Relaxed crystal structures

W3B8 (Fmmm), relaxed in r2SCAN:
{"group": "Fmmm", "cell": {"a": 6.055, "b": 10.53, "c": 6.231}, "sites": [["W", "4b", 0, 0, 0.5], ["W", "8e", 0.25, 0.25, 0], ["B", "16m", 0, 0.1623, 0.2402], ["B", "16k", 0.25, 0.0818, 0.25]]}

TaB3 (R-3m), relaxed in r2SCAN:
{"group": "R-3m", "cell": {"a": 5.248, "c": 9.875}, "sites": [["Ta", "6c", 0, 0, 0.3366], ["B", "18g", 0.3346, 0, 0.5]]}

TaVB2 (Amm2), relaxed in r2SCAN:
{"group": "Amm2", "cell": {"a": 3.06, "b": 3.171, "c": 8.381}, "sites": [["Ta", "2a", 0, 0, 0.15], ["V", "2b", 0.5, 0, 0.8575], ["B", "2a", 0, 0, 0.4365], ["B", "2b", 0.5, 0, 0.5557]]}

Ta3B8 (Cmmm), relaxed in r2SCAN:
{"group": "Cmmm", "cell": {"a": 6.081, "b": 6.559, "c": 5.277}, "sites": [["Ta", "2b", 0.5, 0, 0], ["Ta", "4h", 0.2517, 0, 0.5], ["B", "8n", 0, 0.2421, 0.3297], ["B", "8m", 0.25, 0.25, 0.1651]]}

Ta3B8 (C2/m), relaxed in r2SCAN:
{"group": "C2/m", "cell": {"a": 7.255, "b": 5.27, "c": 6.072, "beta": 115.02}, "sites": [["Ta", "2c", 0, 0, 0.5], ["Ta", "4i", 0.5024, 0, 0.2495], ["B", "8j", 0.2512, 0.3337, 0.1234], ["B", "8j", 0.2583, 0.3342, 0.6345]]}
